Relaxed crystal structures

FeGaO3 (Pna21), relaxed in HSE06:
{"group": "Pna2_1", "cell": {"a": 5.074, "b": 8.725, "c": 9.409}, "sites": [["Fe", "4a", 0.1731, 0.0331, 0], ["Fe", "4a", 0.1878, 0.3481, 0.2125], ["Ga", "4a", 0.1737, 0.3474, 0.7949], ["Ga", "4a", 0.1843, 0.6613, 0.9873], ["O", "4a", 0.0135, 0.1691, 0.8558], ["O", "4a", 0.0154, 0.4886, 0.3639], ["O", "4a", 0.0194, 0.8217, 0.871], ["O", "4a", 0.1541, 0.338, 0.5977], ["O", "4a", 0.1581, 0.6684, 0.6239], ["O", "4a", 0.1581, -0.0006, 0.5932]]}

KFeO2 (Pna21), relaxed in HSE06:
{"group": "Pna2_1", "cell": {"a": 5.796, "b": 7.851, "c": 5.712}, "sites": [["K", "4a", 0.4422, 0.1228, 0.49], ["Fe", "4a", 0.051, 0.126, 0.0078], ["O", "4a", 0.0172, 0.0602, 0.3191], ["O", "4a", 0.3578, 0.1879, 0.9547]]}

CsCoFeO4 (Cm), relaxed in HSE06:
{"group": "Cm", "cell": {"a": 10.05, "b": 5.851, "c": 5.784, "beta": 125.1}, "sites": [["Cs", "2a", 0.368, 0, 0.868], ["Fe", "2a", 0.6238, 0, 0.6233], ["Co", "2a", 0.874, 0, 0.3736], ["O", "4b", 0.497, 0.254, 0.4711], ["O", "2a", 0.7262, 0, 1.0049], ["O", "2a", 0.7765, 0, 0.5478]]}

CsCoFeO4 (Pna21), relaxed in HSE06:
{"group": "Pna2_1", "cell": {"a": 9.21, "b": 9.847, "c": 5.712}, "sites": [["Cs", "4a", 0.501, 0.2085, 0.5], ["Co", "4a", 0.1954, 0.0822, 0.0225], ["Fe", "4a", 0.3082, 0.4177, 0.0222], ["O", "4a", 0.0058, 0.0783, 0.0192], ["O", "4a", 0.2523, 0.2464, 0.1054], ["O", "4a", 0.2622, 0.9642, 0.2327], ["O", "4a", 0.2627, 0.0376, 0.742]]}

K3CoFe3O8 (P1), relaxed in HSE06:
{"group": "P1", "cell": {"a": 5.696, "b": 7.853, "c": 5.642, "alpha": 90.39, "beta": 91.41, "gamma": 89.34}, "sites": [["K", "1a", 0.442, 0.123, 0.49], ["K", "1a", 0.5237, 0.8382, 0.983], ["K", "1a", 0.0229, 0.5424, 0.9742], ["Co", "1a", 0.0268, 0.078, 0.0006], ["Fe", "1a", 0.9437, 0.834, 0.4974], ["Fe", "1a", 0.5313, 0.3376, -0.0041], ["Fe", "1a", 0.4454, 0.5935, 0.4923], ["O", "1a", 0.0021, 0.0166, 0.2986], ["O", "1a", 1.0015, 0.8914, 0.8185], ["O", "1a", 0.5328, 0.4187, 0.2949], ["O", "1a", 0.4696, 0.5205, 0.8049], ["O", "1a", 0.3126, 0.1627, 0.964], ["O", "1a", 0.628, 0.7894, 0.4642], ["O", "1a", 0.8101, 0.2293, 0.9188], ["O", "1a", 0.1384, 0.6588, 0.4203]]}

K3CoFe3O8 (P1), relaxed in HSE06:
{"group": "P1", "cell": {"a": 5.702, "b": 7.949, "c": 5.642, "alpha": 90.41, "beta": 90.86, "gamma": 89.3}, "sites": [["K", "1a", 0.442, 0.123, 0.49], ["K", "1a", 0.5083, 0.8386, 0.9878], ["K", "1a", 0.0087, 0.5494, 0.9799], ["Co", "1a", 0.0195, 0.0824, 0.0022], ["Fe", "1a", 0.9362, 0.8393, 0.4996], ["Fe", "1a", 0.5226, 0.3403, -0.003], ["Fe", "1a", 0.4388, 0.5954, 0.4948], ["O", "1a", -0.011, 0.0332, 0.3056], ["O", "1a", 0.9917, 0.8912, 0.832], ["O", "1a", 0.5307, 0.416, 0.3028], ["O", "1a", 0.4554, 0.527, 0.8135], ["O", "1a", 0.3154, 0.1549, 0.9623], ["O", "1a", 0.6186, 0.7936, 0.4667], ["O", "1a", 0.8151, 0.2369, 0.907], ["O", "1a", 0.1321, 0.6655, 0.4131]]}

Cs3CoFe3O8 (P1), relaxed in HSE06:
{"group": "P1", "cell": {"a": 5.869, "b": 8.34, "c": 5.91, "alpha": 90.33, "beta": 90.1, "gamma": 90.02}, "sites": [["Cs", "1a", 0.46, 0.135, 0.495], ["Cs", "1a", 0.5007, 0.8345, 0.998], ["Cs", "1a", 0.0012, 0.541, 0.9949], ["Co", "1a", -0.0006, 0.0838, 0.0054], ["Fe", "1a", 0.9656, 0.837, 0.505], ["Fe", "1a", 0.5024, 0.3388, -0.0064], ["Fe", "1a", 0.4669, 0.593, 0.4934], ["O", "1a", -0.0052, -0.016, 0.2684], ["O", "1a", 1.0167, 0.9371, 0.7864], ["O", "1a", 0.5184, 0.4619, 0.2461], ["O", "1a", 0.4885, 0.4752, 0.7562], ["O", "1a", 0.247, 0.2059, 0.9965], ["O", "1a", 0.6718, 0.7639, 0.5012], ["O", "1a", 0.7486, 0.1991, 0.9721], ["O", "1a", 0.1791, 0.6818, 0.4675]]}

Cs2CoFe2O6 (Cm), relaxed in HSE06:
{"group": "Cm", "cell": {"a": 19.391, "b": 5.904, "c": 8.327, "beta": 115.46}, "sites": [["Cs", "2a", 0.177, 0, 0.787], ["Cs", "2a", 0.495, 0, 0.1603], ["Cs", "2a", 0.8222, 0, 0.4222], ["Cs", "2a", -0.0022, 0, 0.859], ["Co", "2a", 0.166, 0, 0.2848], ["Co", "2a", 0.8303, 0, 0.9503], ["Fe", "2a", 0.4988, 0, 0.6163], ["Fe", "2a", 0.0002, 0, 0.3682], ["Fe", "2a", 0.3319, 0, 0.6996], ["Fe", "2a", 0.6629, 0, 0.0335], ["O", "4b", 0.0099, 0.2452, 0.5053], ["O", "4b", 0.3402, 0.2558, 0.836], ["O", "4b", 0.6736, 0.2567, 0.1684], ["O", "2a", 0.2375, 0, 0.5054], ["O", "2a", 0.5686, 0, 0.854], ["O", "2a", 0.907, 0, 0.1656], ["O", "2a", 0.0733, 0, 0.2781], ["O", "2a", 0.4049, 0, 0.6229], ["O", "2a", 0.7414, 0, 0.9621]]}

Cs3CoFe3O8 (P1), relaxed in r2SCAN+U:
{"group": "P1", "cell": {"a": 5.86, "b": 8.302, "c": 5.912, "alpha": 90.55, "beta": 90.18, "gamma": 89.84}, "sites": [["Cs", "1a", 0.46, 0.135, 0.495], ["Cs", "1a", 0.5103, 0.8386, 0.9998], ["Cs", "1a", 0.0083, 0.5459, 0.9781], ["Co", "1a", 0.0087, 0.085, -0.0025], ["Fe", "1a", 0.9723, 0.8379, 0.498], ["Fe", "1a", 0.5129, 0.3413, -0.0075], ["Fe", "1a", 0.4743, 0.5954, 0.491], ["O", "1a", -0.0037, -0.0151, 0.262], ["O", "1a", 0.0376, 0.9355, 0.7786], ["O", "1a", 0.5425, 0.4603, 0.2499], ["O", "1a", 0.4907, 0.4837, 0.7606], ["O", "1a", 0.2565, 0.2095, 0.9977], ["O", "1a", 0.6735, 0.7711, 0.5039], ["O", "1a", 0.7558, 0.1995, 0.953], ["O", "1a", 0.1818, 0.6781, 0.4501]]}

Cs3CoFe3O8 (Cc), relaxed in HSE06:
{"group": "Cc", "cell": {"a": 11.765, "b": 11.894, "c": 10.141, "beta": 125.34}, "sites": [["Cs", "4a", 0.7725, 0.3557, 0], ["Cs", "4a", 0.7081, 0.8961, -0.0132], ["Cs", "4a", 0.6089, 0.3749, 0.2296], ["Co", "4a", -0.0184, 0.129, -0.0159], ["Fe", "4a", 0.4886, 0.126, -0.0152], ["Fe", "4a", 0.8657, 0.1209, 0.2424], ["Fe", "4a", 0.3527, 0.1247, 0.2249], ["O", "4a", 0.8953, 0.1165, 0.0794], ["O", "4a", 0.1636, 0.1301, 0.1328], ["O", "4a", 0.9333, 0.2521, 0.8646], ["O", "4a", 0.9465, 0.0101, 0.8604], ["O", "4a", 0.3867, 0.1361, 0.0722], ["O", "4a", 0.6781, 0.1209, 0.1478], ["O", "4a", 0.4532, 0.2584, 0.8712], ["O", "4a", 0.4205, 1.0046, 0.8439]]}

Cs3CoFe3O8 (P3m1), relaxed in HSE06:
{"group": "P3m1", "cell": {"a": 5.91, "c": 10.035}, "sites": [["Cs", "1a", 0, 0, 0], ["Cs", "1a", 0, 0, 0.4184], ["Cs", "1b", "1/3", "2/3", 0.5898], ["Co", "1c", "2/3", "1/3", 0.7732], ["Fe", "1b", "1/3", "2/3", 0.2635], ["Fe", "1b", "1/3", "2/3", 0.9033], ["Fe", "1c", "2/3", "1/3", 0.3986], ["O", "1b", "1/3", "2/3", 0.0806], ["O", "1c", "2/3", "1/3", 0.5942], ["O", "3d", 0.4976, 0.5024, 0.341], ["O", "3d", 0.5032, 0.4968, 0.8352]]}
